Relaxed structures from a DFT study of F on O's site in amorphous InGaZnO4

They can include metastable forms and reference structures, such as a clean host or a free molecule. Learned potentials proposed many of the starting structures, and made any amorphous part.

A periodic cell (FGa24In24O95Zn24, charge +1), relaxed in r2SCAN:
168
Lattice="12.8387 0 0 0 12.8387 0 0 0 12.8387" pbc="T T T"
O 2.431 6.088 0.133
O 12.618 9.368 0.133
In 12.654 12.634 0.173
O 6.608 3.737 0.294
O 9.809 6.544 0.445
In 6.575 12.209 0.4
Zn 3.095 10.569 0.478
Zn 11.433 2.845 0.55
O 9.927 9.692 0.59
O 7.107 9.973 0.57
In 0.802 7.661 0.691
In 8.484 8.183 0.709
In 1.629 2.393 0.81
Ga 5.183 2.747 0.841
Zn 9.395 11.538 0.93
O 2.732 8.565 0.995
O 5.408 0.971 1.073
O 4.971 6.196 1.094
O 1.514 11.635 1.287
Zn 8.284 3.628 1.373
O 4.789 11.168 1.439
O 12.641 1.538 1.583
Ga 3.422 5.23 1.594
O 11.215 11.931 1.572
Zn 11.635 9.998 1.729
Zn 10.952 6.04 1.946
O 10.846 4.085 1.988
O 7.955 12.236 2.04
O 1.927 4.043 2.108
O 12.795 6.692 2.338
Zn 4.235 12.8 2.263
O 2.657 1.206 2.353
O 4.6 3.658 2.428
In 6.237 9.943 2.517
O 7.622 8.21 2.645
O 7.536 2.34 2.687
O 7.609 5.201 2.666
Zn 6.072 6.748 2.684
Ga 3.124 8.155 2.815
Ga 1.706 12.457 2.908
Zn 11.713 0.392 2.984
O 2.91 6.316 3.089
Ga 8.291 0.779 3.21
O 4.889 8.451 3.207
O 10.074 6.804 3.52
O 11.352 9.374 3.538
O 10.146 1.411 3.561
In 3.001 2.815 3.633
Ga 10.779 3.193 3.563
In 0.803 5.186 3.632
O 1.721 9.015 3.575
In 6.351 3.763 3.659
Zn 9.334 8.55 3.702
Zn 12.814 8.131 3.834
O 3.178 11.883 3.945
Ga 8.769 5.703 4.021
O 0.379 12.766 4.078
O 5.497 5.663 4.35
O 12.391 3.571 4.391
O 9.472 4.058 4.531
O 6.095 10.649 4.455
O 2.401 4.372 4.846
O 8.143 0.018 4.877
O 4.36 1.878 4.851
Ga 3.674 5.726 4.905
Zn 2.212 10.299 4.887
O 0.146 6.642 5.035
Zn 5.099 9.04 5.188
O 9.047 9.582 5.247
Zn 4.101 0 5.381
In 11.035 10.127 5.537
Zn 9.799 0.731 5.63
O 6.892 3.269 5.607
O 3.701 7.401 5.62
Ga 7.069 11.572 5.689
O 11.011 12.164 5.735
O 8.151 5.882 5.808
O 0.559 10.361 5.989
Ga 8.601 3.714 6.118
O 3.651 10.021 6.237
In 0.163 12.429 6.201
In 6.109 6.235 6.437
O 10.324 2.498 6.489
In 12.337 3.253 6.453
O 6.303 8.281 6.522
O 5.758 12.785 6.471
In 4.961 2.897 6.553
O 4.384 4.91 6.671
O 0.522 1.535 6.813
Ga 12.819 6.427 6.798
Zn 8.137 8.935 6.789
O 2.616 12.647 6.871
O 0.754 4.736 7.162
O 11.394 9.026 7.264
O 7.396 10.736 7.341
F 8.473 1.022 7.354
Zn 9.324 6.117 7.413
In 3.01 8.185 7.362
O 11.231 5.798 7.596
O 0.932 7.738 7.7
Ga 3.247 11.132 7.673
Ga 6.695 0.707 7.845
O 3.207 2.607 7.753
Ga 2.011 1.273 7.858
O 8.705 4.196 7.906
Ga 0.205 9.776 7.884
O 6.115 2.406 8.178
In 2.566 4.525 8.163
O 12.505 11.573 8.236
O 8.87 7.773 8.263
Zn 5.975 9.767 8.301
O 2.085 9.918 8.481
In 9.888 2.316 8.556
O 6.271 6.028 8.607
O 3.028 6.424 8.727
O 4.553 8.531 8.867
O 11.872 3.152 9.015
Zn 10.502 8.805 8.966
O 4.512 11.212 8.979
Ga 11.738 5 9.2
In 6.957 3.972 9.322
Ga 4.735 6.736 9.369
O 7.041 0.081 9.485
O 1.349 0.78 9.495
O 10.289 0.522 9.555
Ga 0.97 7.583 9.633
Ga 11.361 11.874 9.611
O 0.477 5.807 9.718
O 12.594 9.004 9.747
O 10.002 10.564 9.869
O 7.101 9.376 10.071
O 8.607 2.704 10.164
O 2.222 3.669 10.222
In 8.009 7.401 10.159
Zn 3.513 9.786 10.189
In 8.076 11.302 10.19
Zn 5.258 12.584 10.174
In 0.155 2.159 10.619
O 5.264 3.957 10.561
O 10.579 5.23 10.589
O 3.949 1.044 10.661
O 7.731 5.381 10.812
Ga 2.399 0.057 10.884
Ga 3.826 2.913 10.888
O 10.027 8.044 10.86
O 2.039 8.182 11.037
O 4.566 6.563 11.162
Zn 0.744 10 11.262
O 2.435 11.12 11.344
O 12.131 11.434 11.292
Zn 9.148 4.205 11.41
O 6.088 11.371 11.426
In 9.465 1.255 11.464
In 1.258 5.112 11.559
Zn 10.877 9.757 11.688
Ga 10.841 6.646 11.757
Ga 6.202 9.438 11.817
O 11.502 1.345 11.892
O 4.39 9.239 11.925
O 1.396 0.961 12.111
O 7.038 7.632 12.105
O 8.578 12.351 12.1
In 6.037 5.493 12.169
O 12.581 6.489 12.218
O 0.259 3.488 12.309
Ga 3.491 7.611 12.256
O 9.458 2.939 12.828
O 3.572 3.121 12.761

A periodic cell (FGa24In24O95Zn24, charge +1), relaxed in HSE06:
168
Lattice="12.8387 0 0 0 12.8387 0 0 0 12.8387" pbc="T T T"
O 2.446 6.085 0.102
O 12.626 9.354 0.142
In 12.658 12.638 0.181
O 6.609 3.739 0.309
O 9.838 6.59 0.446
In 6.572 12.213 0.428
Zn 3.08 10.569 0.486
Zn 11.432 2.848 0.553
O 9.92 9.713 0.588
O 7.1 9.991 0.587
In 0.811 7.653 0.689
In 8.495 8.204 0.715
In 1.631 2.391 0.812
Ga 5.189 2.743 0.85
Zn 9.403 11.565 0.923
O 2.732 8.55 0.979
O 5.418 0.971 1.097
O 4.981 6.165 1.074
O 1.509 11.656 1.302
Zn 8.288 3.604 1.37
O 4.781 11.168 1.443
O 12.645 1.545 1.58
Ga 3.421 5.232 1.575
O 11.228 11.933 1.567
Zn 11.631 10.001 1.733
O 10.804 4.075 1.993
Zn 10.949 6.033 1.951
O 7.972 12.273 2.027
O 1.939 4.044 2.09
O 12.806 6.681 2.327
Zn 4.228 12.798 2.274
O 2.65 1.22 2.363
O 4.612 3.647 2.435
In 6.215 9.921 2.508
O 7.626 8.212 2.628
O 7.547 2.349 2.715
O 7.61 5.2 2.69
Zn 6.072 6.734 2.673
Ga 3.117 8.146 2.807
Ga 1.699 12.479 2.92
Zn 11.717 0.394 2.978
O 2.907 6.312 3.061
Ga 8.296 0.783 3.225
O 4.883 8.436 3.183
O 10.072 6.787 3.527
O 11.361 9.365 3.548
O 10.15 1.404 3.572
In 3.014 2.829 3.621
Ga 10.772 3.185 3.568
In 0.809 5.186 3.618
O 1.724 9.02 3.559
In 6.35 3.773 3.656
Zn 9.331 8.532 3.704
Zn 12.828 8.119 3.837
Ga 8.783 5.678 4.029
O 3.168 11.904 3.951
O 0.372 12.774 4.089
O 5.481 5.663 4.341
O 12.392 3.573 4.365
O 6.102 10.624 4.433
O 9.471 4.033 4.549
O 2.389 4.378 4.813
O 8.14 0.006 4.88
O 4.325 1.898 4.88
Ga 3.661 5.735 4.899
Zn 2.218 10.293 4.887
O 0.131 6.617 5.03
Zn 5.094 9.013 5.179
O 9.067 9.53 5.266
Zn 4.07 0.026 5.407
In 11.024 10.114 5.539
Zn 9.802 0.718 5.64
O 6.858 3.317 5.614
O 3.612 7.421 5.572
Ga 7.038 11.568 5.674
O 11.005 12.139 5.746
O 8.173 5.845 5.822
O 0.572 10.377 6.001
Ga 8.57 3.748 6.124
O 3.659 10.018 6.239
In 0.143 12.422 6.205
In 12.361 3.223 6.408
In 6.12 6.171 6.415
O 10.37 2.482 6.504
O 6.296 8.195 6.455
O 5.759 12.79 6.461
In 4.927 2.923 6.563
O 4.351 4.922 6.637
O 0.529 1.514 6.814
Ga 12.818 6.415 6.795
Zn 8.087 8.905 6.774
O 2.638 12.649 6.912
O 0.726 4.712 7.169
F 8.467 1.056 7.348
O 11.406 9.049 7.269
O 7.35 10.697 7.299
In 3.018 8.171 7.351
Zn 9.326 6.118 7.451
O 11.238 5.834 7.628
O 0.94 7.72 7.691
Ga 3.247 11.113 7.677
Ga 6.692 0.723 7.826
O 3.177 2.629 7.755
Ga 2.008 1.273 7.872
O 8.716 4.182 7.909
Ga 0.21 9.787 7.888
O 6.101 2.414 8.164
In 2.529 4.53 8.184
O 8.847 7.773 8.291
Zn 5.965 9.81 8.349
O 12.511 11.58 8.251
O 2.09 9.895 8.472
In 9.912 2.329 8.551
O 6.234 5.944 8.56
O 3.044 6.416 8.704
O 4.571 8.513 8.836
Zn 10.49 8.831 8.954
O 4.492 11.196 9
O 11.868 3.16 9.072
Ga 11.755 5.006 9.206
In 6.954 3.966 9.318
Ga 4.75 6.722 9.341
O 7.022 0.042 9.443
O 1.346 0.808 9.515
O 10.314 0.549 9.561
Ga 0.977 7.587 9.617
Ga 11.358 11.882 9.617
O 0.497 5.808 9.72
O 12.609 9.008 9.742
O 9.988 10.59 9.87
O 8.614 2.708 10.146
O 7.113 9.403 10.098
O 2.259 3.697 10.234
In 8.047 7.44 10.207
Zn 3.495 9.762 10.188
In 8.076 11.325 10.234
Zn 5.253 12.576 10.181
In 0.13 2.146 10.639
O 5.299 3.921 10.597
O 10.589 5.263 10.588
O 3.942 1.04 10.662
O 7.722 5.409 10.795
Ga 2.39 0.063 10.894
Ga 3.835 2.909 10.9
O 10.053 8.064 10.864
O 2.066 8.184 11.003
O 4.603 6.572 11.139
Zn 0.738 10.001 11.261
O 2.425 11.127 11.349
O 12.125 11.438 11.301
Zn 9.152 4.224 11.372
In 9.474 1.278 11.455
O 6.103 11.395 11.453
In 1.261 5.105 11.555
Zn 10.883 9.772 11.694
Ga 10.865 6.665 11.76
Ga 6.207 9.453 11.833
O 11.499 1.336 11.91
O 4.401 9.232 11.916
O 1.39 0.962 12.121
O 7.065 7.658 12.118
O 8.582 12.389 12.095
In 6.037 5.47 12.152
O 12.605 6.495 12.206
Ga 3.5 7.604 12.227
O 0.27 3.484 12.303
O 9.463 2.959 12.797
O 3.58 3.099 12.77

A periodic cell (FGa24In24O95Zn24, charge -1), relaxed in r2SCAN:
168
Lattice="12.8387 0 0 0 12.8387 0 0 0 12.8387" pbc="T T T"
O 2.423 6.082 0.099
O 12.638 9.336 0.15
In 6.623 12.302 0.327
In 12.678 12.57 0.305
Zn 3.161 10.589 0.424
O 6.664 3.844 0.459
O 9.813 6.645 0.452
O 7.102 10.066 0.475
In 8.461 8.305 0.61
O 9.922 9.797 0.557
In 0.832 7.623 0.666
In 1.607 2.386 0.766
Ga 5.207 2.814 0.841
Zn 11.376 2.777 0.758
O 2.771 8.577 0.934
Zn 9.414 11.645 1.036
O 5.517 1.059 1.128
O 4.971 6.239 1.071
O 1.568 11.634 1.316
O 4.803 11.213 1.42
Zn 8.356 3.666 1.525
Ga 3.401 5.269 1.571
O 12.708 1.55 1.713
Zn 11.614 9.94 1.706
O 11.256 11.894 1.724
Zn 10.842 6.018 1.988
O 10.541 4.041 2.135
O 1.875 4.055 2.055
O 7.879 12.205 2.159
Zn 4.331 0.013 2.254
O 2.744 1.237 2.294
O 12.733 6.647 2.285
O 4.551 3.722 2.409
In 6.285 10.027 2.463
O 7.641 8.264 2.556
Zn 6.09 6.787 2.672
O 7.582 5.243 2.849
Ga 3.142 8.191 2.764
O 7.54 2.387 2.907
Ga 1.811 12.508 2.898
O 2.835 6.366 3.016
O 4.911 8.503 3.131
Zn 11.736 0.347 3.173
Ga 8.29 0.762 3.306
O 1.725 9.106 3.454
O 11.329 9.25 3.482
O 10.113 1.391 3.559
In 2.965 2.842 3.59
In 0.694 5.152 3.598
O 10.066 6.649 3.636
In 6.239 3.833 3.712
Zn 9.329 8.414 3.661
Ga 10.558 3.19 3.765
Zn 0.05 8.13 3.769
O 3.286 11.951 3.95
O 0.579 0.121 4.111
Ga 8.731 5.628 4.264
O 5.338 5.773 4.322
O 12.226 3.629 4.438
O 6.143 10.584 4.454
O 2.315 4.393 4.772
Zn 2.305 10.294 4.833
O 4.374 2.021 4.872
O 9.259 3.94 4.885
Ga 3.524 5.828 4.882
O 0.127 6.663 4.987
O 8.211 12.781 4.966
Zn 5.081 8.999 5.111
O 9.044 9.482 5.2
O 11.173 12.083 5.274
Zn 4.172 0.104 5.396
O 3.42 7.563 5.432
In 11.025 10.046 5.451
Ga 7.038 11.55 5.697
Zn 9.856 0.476 5.831
O 6.605 3.87 5.791
O 8.145 6.423 5.831
O 0.645 10.323 5.927
In 0.228 12.383 6.125
O 3.72 10.079 6.206
Ga 8.301 3.103 6.328
O 5.844 0.01 6.428
In 6.098 6.079 6.395
In 12.326 3.202 6.485
O 10.437 2.226 6.568
In 4.72 3.088 6.627
O 6.117 8.195 6.554
Zn 8.07 8.583 6.566
O 4.105 5.105 6.685
Ga 12.735 6.487 6.747
O 0.477 1.47 6.841
O 2.672 12.716 6.893
O 0.659 4.782 7.1
O 11.43 9.002 7.186
In 3.031 8.223 7.304
O 7.412 10.551 7.26
Zn 9.26 6 7.412
Ga 6.984 1.13 7.492
O 11.191 5.923 7.646
O 0.942 7.749 7.624
Ga 3.292 11.172 7.64
O 2.993 2.722 7.747
F 9.434 12.65 7.736
Ga 0.256 9.734 7.814
Ga 1.948 1.274 7.91
O 8.649 4.175 7.875
O 12.531 11.543 8.122
O 5.908 2.5 8.209
In 2.37 4.639 8.249
Zn 5.925 9.62 8.188
O 8.883 7.75 8.268
O 2.125 9.939 8.431
In 9.947 2.214 8.572
O 6.14 5.931 8.565
O 2.912 6.548 8.793
O 4.514 8.517 8.881
Zn 10.588 8.74 8.915
O 4.573 11.205 8.92
O 11.857 3.221 9.024
O 7.144 0.184 9.107
In 8.213 11.272 9.103
Ga 11.719 5.054 9.198
In 6.957 3.986 9.315
Ga 4.683 6.731 9.362
O 1.291 0.783 9.543
Ga 1.099 7.55 9.573
Ga 11.495 11.878 9.57
O 0.51 5.783 9.688
O 12.655 8.961 9.67
O 10.082 10.633 9.708
O 10.9 0.777 9.783
O 7.147 9.525 9.947
Zn 5.407 12.708 9.928
O 8.672 2.649 10.15
In 8.043 7.495 10.152
Zn 3.556 9.879 10.17
O 2.392 3.826 10.253
O 3.959 1.062 10.552
O 10.552 5.329 10.575
In 12.666 1.929 10.672
O 5.436 3.852 10.748
O 7.748 5.427 10.771
Ga 2.421 0.09 10.894
Ga 3.889 2.921 10.885
O 10.068 8.14 10.86
O 4.561 6.511 11.15
O 2.036 8.202 11.059
Zn 0.75 9.933 11.263
O 2.435 11.137 11.331
O 12.159 11.399 11.294
Zn 9.16 4.248 11.384
O 5.899 11.572 11.399
In 9.438 1.287 11.582
In 1.22 5.042 11.564
Zn 10.796 9.89 11.642
Ga 6.239 9.704 11.656
Ga 10.854 6.719 11.766
O 4.454 9.255 11.852
O 7.047 7.727 12.004
O 1.338 0.909 12.121
O 0.169 3.408 12.243
In 6.092 5.524 12.175
O 12.585 6.461 12.198
Ga 3.535 7.635 12.219
O 11.396 1.24 12.262
O 8.575 12.479 12.297
O 9.439 3.043 12.829
O 3.582 3.073 12.756

A periodic cell (FGa24In24O95Zn24, charge -1), relaxed in HSE06:
168
Lattice="12.8387 0 0 0 12.8387 0 0 0 12.8387" pbc="T T T"
O 2.43 6.083 0.081
O 12.652 9.321 0.164
In 6.632 12.307 0.343
In 12.679 12.584 0.299
Zn 3.147 10.592 0.429
O 6.661 3.837 0.452
O 9.833 6.687 0.459
O 7.094 10.079 0.492
In 8.465 8.325 0.616
O 9.915 9.813 0.555
Zn 11.381 2.792 0.742
In 0.834 7.612 0.673
In 1.613 2.387 0.766
Ga 5.214 2.804 0.848
O 2.766 8.564 0.926
Zn 9.413 11.665 1.033
O 5.517 1.05 1.137
O 4.984 6.206 1.06
O 1.558 11.658 1.322
O 4.789 11.206 1.432
Zn 8.356 3.65 1.512
Ga 3.403 5.272 1.559
O 12.71 1.561 1.697
Zn 11.611 9.95 1.706
O 11.264 11.904 1.705
O 1.894 4.056 2.044
Zn 10.833 6.017 1.998
O 10.532 4.036 2.136
O 7.889 12.228 2.159
Zn 4.32 0.009 2.256
O 2.734 1.25 2.305
O 12.744 6.634 2.286
O 4.571 3.71 2.417
O 7.64 8.267 2.543
In 6.262 10.012 2.457
Zn 6.091 6.776 2.665
Ga 3.142 8.185 2.756
O 7.544 2.391 2.91
O 7.588 5.243 2.865
Ga 1.797 12.528 2.905
O 2.847 6.363 3.004
Zn 11.734 0.367 3.144
O 4.907 8.493 3.125
Ga 8.293 0.769 3.313
O 1.736 9.091 3.462
O 11.341 9.25 3.491
O 10.115 1.396 3.566
In 2.986 2.855 3.581
In 0.703 5.148 3.588
O 10.058 6.64 3.646
In 6.254 3.842 3.706
Zn 9.32 8.402 3.663
Ga 10.553 3.192 3.765
Zn 0.056 8.118 3.781
O 3.267 11.969 3.955
O 0.549 0.1 4.11
Ga 8.733 5.615 4.281
O 5.339 5.768 4.321
O 12.228 3.631 4.421
O 6.155 10.567 4.441
O 2.312 4.396 4.748
Zn 2.303 10.303 4.832
O 4.341 2.026 4.895
O 9.263 3.929 4.898
Ga 3.528 5.824 4.876
O 0.126 6.636 4.99
O 8.205 12.78 4.964
Zn 5.081 8.989 5.113
O 9.049 9.454 5.209
O 11.154 12.07 5.314
Zn 4.149 0.118 5.419
O 3.419 7.551 5.438
In 11.005 10.046 5.447
Ga 7.029 11.547 5.685
Zn 9.841 0.481 5.85
O 6.599 3.86 5.775
O 8.14 6.4 5.844
O 0.662 10.351 5.943
In 0.2 12.383 6.128
O 3.719 10.067 6.208
Ga 8.282 3.105 6.335
O 5.851 0.009 6.415
In 12.359 3.175 6.444
In 6.09 6.068 6.387
O 6.116 8.173 6.549
O 10.488 2.22 6.593
In 4.717 3.092 6.629
Zn 8.059 8.572 6.574
O 4.1 5.091 6.662
Ga 12.747 6.46 6.75
O 0.514 1.46 6.821
O 2.705 12.712 6.93
O 0.647 4.749 7.121
O 11.435 9.041 7.184
O 7.397 10.543 7.248
In 3.024 8.209 7.298
Zn 9.265 6 7.425
Ga 6.978 1.119 7.494
O 0.939 7.736 7.617
Ga 3.292 11.148 7.644
O 11.202 5.934 7.661
F 9.417 12.625 7.731
O 2.998 2.723 7.757
Ga 0.256 9.753 7.812
Ga 1.962 1.268 7.917
O 8.647 4.172 7.877
O 12.541 11.559 8.142
O 5.92 2.509 8.188
Zn 5.915 9.611 8.197
In 2.37 4.626 8.252
O 8.88 7.747 8.29
O 2.123 9.919 8.423
O 6.103 5.885 8.537
In 9.968 2.251 8.576
O 2.912 6.527 8.774
O 4.503 8.492 8.861
Zn 10.592 8.754 8.909
O 4.566 11.18 8.93
O 7.129 0.162 9.095
O 11.853 3.233 9.081
In 8.204 11.264 9.074
Ga 11.725 5.064 9.21
In 6.949 3.99 9.306
Ga 4.676 6.714 9.348
O 1.292 0.812 9.553
Ga 1.096 7.557 9.558
Ga 11.481 11.888 9.571
O 0.511 5.793 9.698
O 12.659 8.965 9.661
O 10.066 10.649 9.704
O 10.886 0.785 9.778
O 7.145 9.537 9.947
Zn 5.4 12.682 9.943
O 8.676 2.655 10.139
In 8.068 7.523 10.179
Zn 3.539 9.859 10.171
O 2.414 3.847 10.259
O 3.951 1.059 10.552
O 10.552 5.359 10.578
In 12.665 1.936 10.677
O 5.442 3.838 10.745
O 7.729 5.448 10.761
Ga 2.412 0.094 10.898
Ga 3.892 2.916 10.891
O 10.082 8.152 10.864
O 2.05 8.206 11.029
O 4.58 6.522 11.14
Zn 0.734 9.932 11.267
O 2.422 11.143 11.33
O 12.143 11.403 11.298
Zn 9.155 4.263 11.354
O 5.904 11.577 11.428
In 9.446 1.307 11.571
In 1.226 5.045 11.558
Zn 10.772 9.913 11.637
Ga 6.24 9.712 11.665
Ga 10.868 6.737 11.775
O 4.458 9.25 11.845
O 7.073 7.76 12.006
O 1.337 0.914 12.127
O 11.401 1.249 12.247
O 0.196 3.41 12.239
In 6.079 5.498 12.158
O 12.596 6.46 12.201
Ga 3.529 7.638 12.196
O 8.569 12.533 12.318
O 3.594 3.058 12.76
O 9.45 3.062 12.806
